Relaxed structures from a DFT study of these cases:
- a 2-atom Rh cluster on Ru(0001)
- a single Rh adatom on Ru(0001)
- a 3-atom Rh cluster on Ru(0001)
- a 4-atom Rh cluster on Ru(0001)
- a 5-atom Rh cluster on Ru(0001)
- a 6-atom Rh cluster on Ru(0001)

They can include metastable forms and reference structures, such as a clean host or a free molecule. Learned potentials proposed many of the starting structures, and made any amorphous part.

A slab (Rh3Ru64), relaxed in r2SCAN+rVV10 with the first 32 atoms held:
67
Lattice="10.7864 0 0 5.3932 9.3413 0 0 0 24.9" pbc="T T F"
Ru 0 0 2
Ru 2.697 0 2
Ru 5.393 0 2
Ru 8.09 0 2
Ru 1.348 2.335 2
Ru 4.045 2.335 2
Ru 6.742 2.335 2
Ru 9.438 2.335 2
Ru 2.697 4.671 2
Ru 5.393 4.671 2
Ru 8.09 4.671 2
Ru 10.786 4.671 2
Ru 4.045 7.006 2
Ru 6.742 7.006 2
Ru 9.438 7.006 2
Ru 12.135 7.006 2
Ru 2.697 1.557 4.127
Ru 5.393 1.557 4.127
Ru 8.09 1.557 4.127
Ru 10.786 1.557 4.127
Ru 4.045 3.892 4.127
Ru 6.742 3.892 4.127
Ru 9.438 3.892 4.127
Ru 12.135 3.892 4.127
Ru 5.393 6.228 4.127
Ru 8.09 6.228 4.127
Ru 10.786 6.228 4.127
Ru 13.483 6.228 4.127
Ru 6.742 8.563 4.127
Ru 9.438 8.563 4.127
Ru 12.135 8.563 4.127
Ru 14.831 8.563 4.127
Ru 5.393 0.006 6.234
Ru 4.047 2.336 6.246
Ru 6.739 2.336 6.246
Ru 2.701 4.668 6.235
Ru 5.393 4.669 6.246
Ru 8.085 4.668 6.235
Ru 10.786 4.658 6.233
Ru 9.427 7.013 6.233
Ru 12.146 7.013 6.233
Ru 0 0 6.268
Ru 2.692 0 6.255
Ru 8.094 0 6.255
Ru 1.346 2.332 6.255
Ru 9.441 2.332 6.255
Ru 6.74 7.01 6.255
Ru 14.833 7.01 6.255
Ru 5.394 1.519 8.297
Ru 2.707 1.564 8.305
Ru 8.079 1.564 8.305
Ru 10.786 1.569 8.327
Ru 4.015 3.913 8.297
Ru 6.771 3.913 8.297
Ru 9.395 3.855 8.348
Ru 12.179 3.855 8.348
Ru 5.393 6.21 8.305
Ru 8.03 6.204 8.349
Ru 10.787 6.226 8.287
Ru 13.542 6.204 8.349
Ru 6.754 8.559 8.327
Ru 9.43 8.625 8.348
Ru 12.143 8.624 8.348
Ru 14.82 8.559 8.327
Rh 10.783 4.675 10.26
Rh 9.438 7.008 10.253
Rh 12.133 7.007 10.254

A slab (Rh3Ru64, net moment 2 μB), relaxed in r2SCAN+rVV10 with the first 32 atoms held:
67
Lattice="10.7864 0 0 5.3932 9.3413 0 0 0 24.9" pbc="T T F"
Ru 0 0 2
Ru 2.697 0 2
Ru 5.393 0 2
Ru 8.09 0 2
Ru 1.348 2.335 2
Ru 4.045 2.335 2
Ru 6.742 2.335 2
Ru 9.438 2.335 2
Ru 2.697 4.671 2
Ru 5.393 4.671 2
Ru 8.09 4.671 2
Ru 10.786 4.671 2
Ru 4.045 7.006 2
Ru 6.742 7.006 2
Ru 9.438 7.006 2
Ru 12.135 7.006 2
Ru 2.697 1.557 4.127
Ru 5.393 1.557 4.127
Ru 8.09 1.557 4.127
Ru 10.786 1.557 4.127
Ru 4.045 3.892 4.127
Ru 6.742 3.892 4.127
Ru 9.438 3.892 4.127
Ru 12.135 3.892 4.127
Ru 5.393 6.228 4.127
Ru 8.09 6.228 4.127
Ru 10.786 6.228 4.127
Ru 13.483 6.228 4.127
Ru 6.742 8.563 4.127
Ru 9.438 8.563 4.127
Ru 12.135 8.563 4.127
Ru 14.831 8.563 4.127
Ru 5.393 0 6.248
Ru 4.043 2.333 6.241
Ru 6.738 2.334 6.245
Ru 9.435 2.334 6.24
Ru 2.71 4.678 6.227
Ru 8.081 4.677 6.249
Ru 12.131 7.006 6.241
Ru 5.395 9.331 6.249
Ru 13.48 9.339 6.245
Ru 2.69 0.007 6.257
Ru 1.353 2.334 6.252
Ru 5.398 4.672 6.252
Ru 10.788 4.676 6.252
Ru 4.048 7.01 6.252
Ru 6.737 7.003 6.265
Ru 9.441 6.997 6.257
Ru 5.368 1.557 8.301
Ru 8.089 1.557 8.309
Ru 4.039 3.903 8.3
Ru 6.747 3.886 8.303
Ru 12.222 3.942 8.328
Ru 5.379 6.219 8.308
Ru 8.093 6.232 8.321
Ru 13.489 6.217 8.3
Ru 12.122 8.542 8.301
Ru 6.747 8.564 8.321
Ru 9.438 8.563 8.308
Ru 14.828 8.571 8.303
Ru 2.764 1.52 8.354
Ru 10.681 1.475 8.354
Ru 9.315 3.842 8.354
Ru 10.787 6.304 8.354
Rh 11.954 2.302 10.199
Rh 10.667 4.53 10.199
Rh 11.008 3.241 12.254

A slab (Rh3Ru64), relaxed in RPBE with the first 32 atoms held:
67
Lattice="10.9376 0 0 5.4688 9.4723 0 0 0 25.2491" pbc="T T F"
Ru 0 0 2.028
Ru 2.735 0 2.028
Ru 5.469 0 2.028
Ru 8.203 0 2.028
Ru 1.367 2.368 2.028
Ru 4.102 2.368 2.028
Ru 6.837 2.368 2.028
Ru 9.57 2.368 2.028
Ru 2.735 4.737 2.028
Ru 5.469 4.737 2.028
Ru 8.203 4.737 2.028
Ru 10.937 4.737 2.028
Ru 4.102 7.104 2.028
Ru 6.836 7.104 2.028
Ru 9.57 7.104 2.028
Ru 12.305 7.104 2.028
Ru 2.735 1.579 4.185
Ru 5.469 1.579 4.185
Ru 8.203 1.579 4.185
Ru 10.937 1.579 4.185
Ru 4.102 3.947 4.185
Ru 6.836 3.947 4.185
Ru 9.57 3.947 4.185
Ru 12.305 3.947 4.185
Ru 5.469 6.315 4.185
Ru 8.203 6.315 4.185
Ru 10.937 6.315 4.185
Ru 13.672 6.315 4.185
Ru 6.837 8.683 4.185
Ru 9.57 8.683 4.185
Ru 12.305 8.683 4.185
Ru 15.039 8.683 4.185
Ru 2.744 0.005 6.331
Ru 5.468 0.004 6.345
Ru 8.193 0.005 6.33
Ru 10.937 0.009 6.327
Ru 1.365 2.365 6.327
Ru 4.105 2.365 6.345
Ru 6.831 2.365 6.344
Ru 9.571 2.365 6.327
Ru 2.736 4.738 6.327
Ru 5.468 4.725 6.33
Ru 8.201 4.738 6.327
Ru 10.937 4.736 6.329
Ru 6.843 7.099 6.327
Ru 9.566 7.105 6.327
Ru 12.307 7.105 6.327
Ru 15.03 7.099 6.327
Ru 2.728 1.58 8.421
Ru 5.468 1.579 8.421
Ru 8.208 1.58 8.421
Ru 10.937 1.599 8.45
Ru 9.574 3.949 8.407
Ru 12.3 3.949 8.406
Ru 4.097 3.951 8.421
Ru 6.839 3.951 8.421
Ru 8.22 6.304 8.45
Ru 10.937 6.31 8.407
Ru 9.568 8.677 8.421
Ru 12.306 8.678 8.421
Ru 5.468 6.228 8.482
Ru 13.653 6.304 8.451
Ru 6.91 8.726 8.482
Ru 14.964 8.726 8.482
Rh 4.121 7.115 10.443
Rh 6.814 7.115 10.444
Rh 5.468 9.448 10.444

A slab (Rh3Ru64), relaxed in PBEsol with the first 32 atoms held:
67
Lattice="10.7644 0 0 5.3822 9.3222 0 0 0 24.8492" pbc="T T F"
Ru 0 0 1.996
Ru 2.692 0 1.996
Ru 5.382 0 1.996
Ru 8.073 0 1.996
Ru 1.345 2.33 1.996
Ru 4.037 2.33 1.996
Ru 6.728 2.33 1.996
Ru 9.419 2.33 1.996
Ru 2.692 4.662 1.996
Ru 5.382 4.662 1.996
Ru 8.073 4.662 1.996
Ru 10.764 4.662 1.996
Ru 4.037 6.992 1.996
Ru 6.728 6.992 1.996
Ru 9.419 6.992 1.996
Ru 12.11 6.992 1.996
Ru 2.692 1.554 4.119
Ru 5.382 1.554 4.119
Ru 8.073 1.554 4.119
Ru 10.764 1.554 4.119
Ru 4.037 3.884 4.119
Ru 6.728 3.884 4.119
Ru 9.419 3.884 4.119
Ru 12.11 3.884 4.119
Ru 5.382 6.215 4.119
Ru 8.073 6.215 4.119
Ru 10.764 6.215 4.119
Ru 13.456 6.215 4.119
Ru 6.728 8.546 4.119
Ru 9.419 8.546 4.119
Ru 12.11 8.546 4.119
Ru 14.801 8.546 4.119
Ru 2.701 0.006 6.23
Ru 5.382 0.003 6.245
Ru 8.062 0.006 6.23
Ru 10.764 0.009 6.229
Ru 1.344 2.328 6.23
Ru 4.039 2.329 6.245
Ru 6.724 2.329 6.245
Ru 9.419 2.328 6.23
Ru 5.382 4.649 6.23
Ru 2.693 4.663 6.23
Ru 8.071 4.663 6.23
Ru 10.764 4.661 6.23
Ru 6.735 6.987 6.229
Ru 9.416 6.992 6.23
Ru 12.112 6.992 6.23
Ru 14.793 6.987 6.229
Ru 2.685 1.555 8.295
Ru 5.382 1.554 8.294
Ru 8.078 1.555 8.295
Ru 10.764 1.577 8.324
Ru 4.032 3.888 8.295
Ru 6.731 3.888 8.295
Ru 9.422 3.886 8.282
Ru 12.106 3.886 8.282
Ru 5.382 6.131 8.343
Ru 8.093 6.203 8.324
Ru 10.764 6.21 8.282
Ru 13.434 6.202 8.324
Ru 9.417 8.54 8.295
Ru 12.111 8.54 8.295
Ru 6.8 8.587 8.343
Ru 14.728 8.588 8.343
Rh 4.07 7.011 10.271
Rh 6.692 7.011 10.271
Rh 5.381 9.281 10.271

A slab (Rh3Ru64, net moment 1.2 μB), relaxed in RPBE with the first 32 atoms held:
67
Lattice="10.9376 0 0 5.4688 9.4723 0 0 0 25.2491" pbc="T T F"
Ru 0 0 2.028
Ru 2.735 0 2.028
Ru 5.469 0 2.028
Ru 8.203 0 2.028
Ru 1.367 2.368 2.028
Ru 4.102 2.368 2.028
Ru 6.837 2.368 2.028
Ru 9.57 2.368 2.028
Ru 2.735 4.737 2.028
Ru 5.469 4.737 2.028
Ru 8.203 4.737 2.028
Ru 10.937 4.737 2.028
Ru 4.102 7.104 2.028
Ru 6.836 7.104 2.028
Ru 9.57 7.104 2.028
Ru 12.305 7.104 2.028
Ru 2.735 1.579 4.185
Ru 5.469 1.579 4.185
Ru 8.203 1.579 4.185
Ru 10.937 1.579 4.185
Ru 4.102 3.947 4.185
Ru 6.836 3.947 4.185
Ru 9.57 3.947 4.185
Ru 12.305 3.947 4.185
Ru 5.469 6.315 4.185
Ru 8.203 6.315 4.185
Ru 10.937 6.315 4.185
Ru 13.672 6.315 4.185
Ru 6.837 8.683 4.185
Ru 9.57 8.683 4.185
Ru 12.305 8.683 4.185
Ru 15.039 8.683 4.185
Ru 2.729 0.008 6.344
Ru 5.469 0 6.333
Ru 1.372 2.368 6.338
Ru 4.1 2.365 6.326
Ru 6.833 2.367 6.33
Ru 9.568 2.367 6.325
Ru 2.744 4.742 6.318
Ru 5.474 4.738 6.337
Ru 8.196 4.743 6.337
Ru 10.94 4.741 6.338
Ru 4.106 7.108 6.337
Ru 9.574 7.096 6.344
Ru 12.301 7.104 6.326
Ru 5.471 9.463 6.337
Ru 13.669 9.471 6.33
Ru 6.831 7.101 6.352
Ru 5.446 1.578 8.411
Ru 8.203 1.579 8.418
Ru 6.844 3.938 8.413
Ru 4.102 3.96 8.409
Ru 5.454 6.306 8.418
Ru 8.209 6.317 8.435
Ru 13.683 6.308 8.409
Ru 6.841 8.687 8.435
Ru 9.572 8.684 8.417
Ru 12.293 8.664 8.411
Ru 15.036 8.694 8.413
Ru 2.797 1.541 8.471
Ru 10.832 1.492 8.466
Ru 9.442 3.898 8.466
Ru 12.396 3.999 8.468
Ru 10.936 6.388 8.471
Rh 12.167 2.315 10.349
Rh 10.824 4.644 10.349
Rh 11.707 3.601 12.388

A slab (Rh3Ru64), relaxed in PBEsol with the first 32 atoms held:
67
Lattice="10.7644 0 0 5.3822 9.3222 0 0 0 24.8492" pbc="T T F"
Ru 0 0 1.996
Ru 2.692 0 1.996
Ru 5.382 0 1.996
Ru 8.073 0 1.996
Ru 1.345 2.33 1.996
Ru 4.037 2.33 1.996
Ru 6.728 2.33 1.996
Ru 9.419 2.33 1.996
Ru 2.692 4.662 1.996
Ru 5.382 4.662 1.996
Ru 8.073 4.662 1.996
Ru 10.764 4.662 1.996
Ru 4.037 6.992 1.996
Ru 6.728 6.992 1.996
Ru 9.419 6.992 1.996
Ru 12.11 6.992 1.996
Ru 2.692 1.554 4.119
Ru 5.382 1.554 4.119
Ru 8.073 1.554 4.119
Ru 10.764 1.554 4.119
Ru 4.037 3.884 4.119
Ru 6.728 3.884 4.119
Ru 9.419 3.884 4.119
Ru 12.11 3.884 4.119
Ru 5.382 6.215 4.119
Ru 8.073 6.215 4.119
Ru 10.764 6.215 4.119
Ru 13.456 6.215 4.119
Ru 6.728 8.546 4.119
Ru 9.419 8.546 4.119
Ru 12.11 8.546 4.119
Ru 14.801 8.546 4.119
Ru 5.384 0.001 6.234
Ru 8.072 0.002 6.234
Ru 1.345 2.317 6.221
Ru 4.042 2.328 6.224
Ru 6.728 2.329 6.234
Ru 9.414 2.328 6.224
Ru 2.703 4.668 6.217
Ru 5.384 4.664 6.242
Ru 8.072 4.665 6.243
Ru 10.752 4.668 6.221
Ru 4.04 6.992 6.242
Ru 9.415 6.991 6.243
Ru 12.11 6.998 6.224
Ru 5.385 9.32 6.243
Ru 8.071 9.32 6.243
Ru 6.728 6.992 6.255
Ru 2.74 1.514 8.335
Ru 10.716 1.515 8.337
Ru 5.356 1.566 8.282
Ru 8.099 1.569 8.284
Ru 4.082 3.869 8.33
Ru 6.728 3.873 8.29
Ru 9.361 3.862 8.336
Ru 12.115 3.887 8.265
Ru 5.373 6.209 8.311
Ru 8.082 6.209 8.312
Ru 10.755 6.277 8.335
Ru 13.464 6.262 8.33
Ru 12.108 8.517 8.282
Ru 6.727 8.556 8.312
Ru 9.431 8.552 8.29
Ru 14.791 8.552 8.29
Rh 12.102 2.341 10.235
Rh 10.769 4.65 10.236
Rh 13.43 4.647 10.25

A slab (Rh4Ru64, net moment 2.3 μB), relaxed in r2SCAN+rVV10 with the first 32 atoms held:
68
Lattice="10.7864 0 0 5.3932 9.3413 0 0 0 24.9" pbc="T T F"
Ru 0 0 2
Ru 2.697 0 2
Ru 5.393 0 2
Ru 8.09 0 2
Ru 1.348 2.335 2
Ru 4.045 2.335 2
Ru 6.742 2.335 2
Ru 9.438 2.335 2
Ru 2.697 4.671 2
Ru 5.393 4.671 2
Ru 8.09 4.671 2
Ru 10.786 4.671 2
Ru 4.045 7.006 2
Ru 6.742 7.006 2
Ru 9.438 7.006 2
Ru 12.135 7.006 2
Ru 2.697 1.557 4.127
Ru 5.393 1.557 4.127
Ru 8.09 1.557 4.127
Ru 10.786 1.557 4.127
Ru 4.045 3.892 4.127
Ru 6.742 3.892 4.127
Ru 9.438 3.892 4.127
Ru 12.135 3.892 4.127
Ru 5.393 6.228 4.127
Ru 8.09 6.228 4.127
Ru 10.786 6.228 4.127
Ru 13.483 6.228 4.127
Ru 6.742 8.563 4.127
Ru 9.438 8.563 4.127
Ru 12.135 8.563 4.127
Ru 14.831 8.563 4.127
Ru 0.015 0.001 6.232
Ru 2.703 0.003 6.246
Ru 5.39 0.003 6.245
Ru 8.078 0.001 6.232
Ru 1.36 2.34 6.246
Ru 6.733 2.34 6.245
Ru 9.44 2.344 6.239
Ru 8.095 4.667 6.242
Ru 10.784 4.668 6.242
Ru 4.046 6.995 6.24
Ru 6.745 7.002 6.239
Ru 9.44 7.006 6.246
Ru 12.134 7.002 6.239
Ru 4.047 2.335 6.265
Ru 2.704 4.674 6.258
Ru 5.389 4.674 6.258
Ru 2.68 1.555 8.315
Ru 5.412 1.555 8.315
Ru 4.046 3.896 8.325
Ru 6.747 3.907 8.311
Ru 9.439 3.9 8.335
Ru 12.131 3.907 8.311
Ru 5.448 6.197 8.349
Ru 8.08 6.222 8.299
Ru 10.799 6.222 8.299
Ru 6.778 8.553 8.334
Ru 9.44 8.557 8.299
Ru 12.098 8.552 8.334
Ru 14.833 8.555 8.318
Ru 8.01 1.566 8.35
Ru 10.869 1.565 8.35
Ru 13.43 6.197 8.35
Rh 9.439 2.229 10.293
Rh 4.045 6.975 10.285
Rh 5.378 9.293 10.331
Rh 13.498 9.291 10.329

A slab (Rh4Ru64, net moment 2.2 μB), relaxed in r2SCAN+rVV10 with the first 32 atoms held:
68
Lattice="10.7864 0 0 5.3932 9.3413 0 0 0 24.9" pbc="T T F"
Ru 0 0 2
Ru 2.697 0 2
Ru 5.393 0 2
Ru 8.09 0 2
Ru 1.348 2.335 2
Ru 4.045 2.335 2
Ru 6.742 2.335 2
Ru 9.438 2.335 2
Ru 2.697 4.671 2
Ru 5.393 4.671 2
Ru 8.09 4.671 2
Ru 10.786 4.671 2
Ru 4.045 7.006 2
Ru 6.742 7.006 2
Ru 9.438 7.006 2
Ru 12.135 7.006 2
Ru 2.697 1.557 4.127
Ru 5.393 1.557 4.127
Ru 8.09 1.557 4.127
Ru 10.786 1.557 4.127
Ru 4.045 3.892 4.127
Ru 6.742 3.892 4.127
Ru 9.438 3.892 4.127
Ru 12.135 3.892 4.127
Ru 5.393 6.228 4.127
Ru 8.09 6.228 4.127
Ru 10.786 6.228 4.127
Ru 13.483 6.228 4.127
Ru 6.742 8.563 4.127
Ru 9.438 8.563 4.127
Ru 12.135 8.563 4.127
Ru 14.831 8.563 4.127
Ru 2.697 0 6.245
Ru 4.035 2.338 6.24
Ru 6.739 2.342 6.239
Ru 9.45 2.338 6.239
Ru 5.386 4.674 6.231
Ru 8.093 4.671 6.248
Ru 10.79 4.671 6.248
Ru 6.744 7.007 6.24
Ru 9.437 7.002 6.247
Ru 14.824 7.013 6.246
Ru 5.394 9.339 6.24
Ru 10.784 9.339 6.25
Ru 13.487 9.332 6.242
Ru 12.135 2.338 6.252
Ru 2.696 4.667 6.254
Ru 12.136 6.998 6.251
Ru 2.704 1.554 8.303
Ru 10.784 1.562 8.31
Ru 4.068 3.897 8.302
Ru 6.652 3.882 8.331
Ru 12.117 3.892 8.308
Ru 5.382 6.237 8.296
Ru 10.782 6.237 8.319
Ru 13.488 6.222 8.312
Ru 6.756 8.539 8.301
Ru 9.396 8.534 8.346
Ru 14.852 8.556 8.328
Ru 5.344 1.614 8.357
Ru 8.149 1.58 8.354
Ru 9.564 3.823 8.369
Ru 8.085 6.314 8.354
Ru 12.148 8.491 8.366
Rh 8.177 4.548 10.195
Rh 5.451 0.046 10.313
Rh 8.052 0.036 10.333
Rh 6.796 2.325 10.331

A slab (Rh4Ru64), relaxed in r2SCAN+rVV10 with the first 32 atoms held:
68
Lattice="10.7864 0 0 5.3932 9.3413 0 0 0 24.9" pbc="T T F"
Ru 0 0 2
Ru 2.697 0 2
Ru 5.393 0 2
Ru 8.09 0 2
Ru 1.348 2.335 2
Ru 4.045 2.335 2
Ru 6.742 2.335 2
Ru 9.438 2.335 2
Ru 2.697 4.671 2
Ru 5.393 4.671 2
Ru 8.09 4.671 2
Ru 10.786 4.671 2
Ru 4.045 7.006 2
Ru 6.742 7.006 2
Ru 9.438 7.006 2
Ru 12.135 7.006 2
Ru 2.697 1.557 4.127
Ru 5.393 1.557 4.127
Ru 8.09 1.557 4.127
Ru 10.786 1.557 4.127
Ru 4.045 3.892 4.127
Ru 6.742 3.892 4.127
Ru 9.438 3.892 4.127
Ru 12.135 3.892 4.127
Ru 5.393 6.228 4.127
Ru 8.09 6.228 4.127
Ru 10.786 6.228 4.127
Ru 13.483 6.228 4.127
Ru 6.742 8.563 4.127
Ru 9.438 8.563 4.127
Ru 12.135 8.563 4.127
Ru 14.831 8.563 4.127
Ru 8.091 0.001 6.235
Ru 6.743 2.336 6.248
Ru 9.44 2.336 6.248
Ru 2.698 4.653 6.234
Ru 5.394 4.672 6.235
Ru 8.091 4.672 6.248
Ru 10.788 4.672 6.234
Ru 4.063 7.016 6.234
Ru 12.12 7.016 6.234
Ru 0.005 0 6.258
Ru 2.699 0.001 6.268
Ru 5.392 0 6.258
Ru 1.353 2.334 6.258
Ru 4.044 2.335 6.259
Ru 6.744 7.011 6.258
Ru 9.44 7.011 6.259
Ru 8.092 1.537 8.302
Ru 2.697 1.57 8.326
Ru 5.403 1.563 8.305
Ru 10.78 1.562 8.306
Ru 12.084 3.847 8.35
Ru 6.725 3.904 8.301
Ru 9.457 3.903 8.301
Ru 8.091 6.22 8.306
Ru 13.484 6.228 8.268
Ru 6.733 8.558 8.326
Ru 9.45 8.557 8.326
Ru 4.098 3.847 8.351
Ru 5.461 6.206 8.351
Ru 10.722 6.207 8.35
Ru 12.122 8.632 8.351
Ru 14.847 8.633 8.351
Rh 2.698 4.668 10.247
Rh 4.051 7.009 10.246
Rh 12.133 7.009 10.247
Rh 13.486 6.229 12.154

A slab (Rh4Ru64), relaxed in RPBE with the first 32 atoms held:
68
Lattice="10.9376 0 0 5.4688 9.4723 0 0 0 25.2491" pbc="T T F"
Ru 0 0 2.028
Ru 2.735 0 2.028
Ru 5.469 0 2.028
Ru 8.203 0 2.028
Ru 1.367 2.368 2.028
Ru 4.102 2.368 2.028
Ru 6.837 2.368 2.028
Ru 9.57 2.368 2.028
Ru 2.735 4.737 2.028
Ru 5.469 4.737 2.028
Ru 8.203 4.737 2.028
Ru 10.937 4.737 2.028
Ru 4.102 7.104 2.028
Ru 6.836 7.104 2.028
Ru 9.57 7.104 2.028
Ru 12.305 7.104 2.028
Ru 2.735 1.579 4.185
Ru 5.469 1.579 4.185
Ru 8.203 1.579 4.185
Ru 10.937 1.579 4.185
Ru 4.102 3.947 4.185
Ru 6.836 3.947 4.185
Ru 9.57 3.947 4.185
Ru 12.305 3.947 4.185
Ru 5.469 6.315 4.185
Ru 8.203 6.315 4.185
Ru 10.937 6.315 4.185
Ru 13.672 6.315 4.185
Ru 6.837 8.683 4.185
Ru 9.57 8.683 4.185
Ru 12.305 8.683 4.185
Ru 15.039 8.683 4.185
Ru 2.739 0.002 6.331
Ru 5.464 0.002 6.331
Ru 1.376 2.371 6.333
Ru 6.827 2.371 6.333
Ru 9.57 2.377 6.325
Ru 2.74 4.739 6.346
Ru 5.463 4.739 6.346
Ru 8.207 4.731 6.327
Ru 10.934 4.731 6.327
Ru 4.101 7.095 6.325
Ru 6.838 7.1 6.325
Ru 9.57 7.103 6.331
Ru 12.302 7.1 6.325
Ru 5.481 9.471 6.32
Ru 13.66 9.471 6.32
Ru 4.101 2.367 6.351
Ru 2.715 1.576 8.425
Ru 5.487 1.576 8.425
Ru 4.101 3.948 8.437
Ru 6.841 3.961 8.422
Ru 12.299 3.961 8.422
Ru 8.193 6.307 8.408
Ru 10.947 6.307 8.408
Ru 6.871 8.675 8.446
Ru 9.57 8.674 8.407
Ru 12.27 8.675 8.446
Ru 15.038 8.664 8.446
Ru 8.114 1.583 8.472
Ru 11.026 1.584 8.472
Ru 9.57 3.957 8.453
Ru 5.513 6.287 8.461
Ru 13.626 6.287 8.46
Rh 9.57 2.288 10.419
Rh 4.101 7.066 10.448
Rh 5.471 9.418 10.473
Rh 13.67 9.418 10.475

A slab (Rh4Ru64), relaxed in PBEsol with the first 32 atoms held:
68
Lattice="10.7644 0 0 5.3822 9.3222 0 0 0 24.8492" pbc="T T F"
Ru 0 0 1.996
Ru 2.692 0 1.996
Ru 5.382 0 1.996
Ru 8.073 0 1.996
Ru 1.345 2.33 1.996
Ru 4.037 2.33 1.996
Ru 6.728 2.33 1.996
Ru 9.419 2.33 1.996
Ru 2.692 4.662 1.996
Ru 5.382 4.662 1.996
Ru 8.073 4.662 1.996
Ru 10.764 4.662 1.996
Ru 4.037 6.992 1.996
Ru 6.728 6.992 1.996
Ru 9.419 6.992 1.996
Ru 12.11 6.992 1.996
Ru 2.692 1.554 4.119
Ru 5.382 1.554 4.119
Ru 8.073 1.554 4.119
Ru 10.764 1.554 4.119
Ru 4.037 3.884 4.119
Ru 6.728 3.884 4.119
Ru 9.419 3.884 4.119
Ru 12.11 3.884 4.119
Ru 5.382 6.215 4.119
Ru 8.073 6.215 4.119
Ru 10.764 6.215 4.119
Ru 13.456 6.215 4.119
Ru 6.728 8.546 4.119
Ru 9.419 8.546 4.119
Ru 12.11 8.546 4.119
Ru 14.801 8.546 4.119
Ru 0.014 0 6.219
Ru 2.695 0.001 6.234
Ru 5.377 0.002 6.233
Ru 8.059 0 6.219
Ru 1.355 2.334 6.233
Ru 6.717 2.335 6.233
Ru 9.418 2.339 6.227
Ru 2.696 4.664 6.247
Ru 5.377 4.664 6.247
Ru 8.077 4.656 6.23
Ru 10.76 4.656 6.229
Ru 4.036 6.981 6.227
Ru 6.73 6.987 6.228
Ru 9.418 6.99 6.233
Ru 12.107 6.987 6.228
Ru 4.036 2.33 6.252
Ru 2.674 1.551 8.299
Ru 5.398 1.551 8.299
Ru 7.987 1.561 8.336
Ru 10.849 1.561 8.336
Ru 4.036 3.887 8.311
Ru 6.732 3.898 8.297
Ru 9.418 3.891 8.327
Ru 12.104 3.898 8.297
Ru 5.432 6.185 8.335
Ru 8.065 6.208 8.283
Ru 10.773 6.208 8.283
Ru 13.405 6.185 8.335
Ru 6.763 8.534 8.32
Ru 9.419 8.537 8.282
Ru 12.073 8.534 8.321
Ru 14.801 8.537 8.296
Rh 9.418 2.227 10.253
Rh 4.035 6.979 10.264
Rh 5.365 9.27 10.3
Rh 13.471 9.27 10.3

A slab (Rh4Ru64), relaxed in RPBE with the first 32 atoms held:
68
Lattice="10.9376 0 0 5.4688 9.4723 0 0 0 25.2491" pbc="T T F"
Ru 0 0 2.028
Ru 2.735 0 2.028
Ru 5.469 0 2.028
Ru 8.203 0 2.028
Ru 1.367 2.368 2.028
Ru 4.102 2.368 2.028
Ru 6.837 2.368 2.028
Ru 9.57 2.368 2.028
Ru 2.735 4.737 2.028
Ru 5.469 4.737 2.028
Ru 8.203 4.737 2.028
Ru 10.937 4.737 2.028
Ru 4.102 7.104 2.028
Ru 6.836 7.104 2.028
Ru 9.57 7.104 2.028
Ru 12.305 7.104 2.028
Ru 2.735 1.579 4.185
Ru 5.469 1.579 4.185
Ru 8.203 1.579 4.185
Ru 10.937 1.579 4.185
Ru 4.102 3.947 4.185
Ru 6.836 3.947 4.185
Ru 9.57 3.947 4.185
Ru 12.305 3.947 4.185
Ru 5.469 6.315 4.185
Ru 8.203 6.315 4.185
Ru 10.937 6.315 4.185
Ru 13.672 6.315 4.185
Ru 6.837 8.683 4.185
Ru 9.57 8.683 4.185
Ru 12.305 8.683 4.185
Ru 15.039 8.683 4.185
Ru 8.203 0 6.321
Ru 1.37 2.367 6.345
Ru 4.098 2.367 6.345
Ru 6.835 2.368 6.334
Ru 9.57 2.368 6.334
Ru 2.734 4.718 6.321
Ru 5.468 4.736 6.32
Ru 8.203 4.736 6.334
Ru 10.937 4.736 6.32
Ru 4.116 7.113 6.322
Ru 6.835 7.107 6.345
Ru 9.571 7.107 6.345
Ru 12.289 7.113 6.322
Ru 5.471 9.47 6.345
Ru 10.935 9.47 6.345
Ru 2.734 0 6.354
Ru 2.734 1.591 8.438
Ru 5.478 1.584 8.416
Ru 8.203 1.556 8.412
Ru 10.928 1.584 8.416
Ru 6.816 3.958 8.412
Ru 9.59 3.958 8.412
Ru 8.203 6.304 8.416
Ru 13.671 6.315 8.39
Ru 6.825 8.677 8.438
Ru 9.581 8.676 8.438
Ru 4.151 3.901 8.465
Ru 12.255 3.901 8.465
Ru 5.534 6.294 8.465
Ru 10.873 6.295 8.465
Ru 12.29 8.749 8.465
Ru 15.054 8.749 8.465
Rh 2.734 4.728 10.403
Rh 4.108 7.108 10.402
Rh 12.297 7.108 10.403
Rh 13.672 6.315 12.35
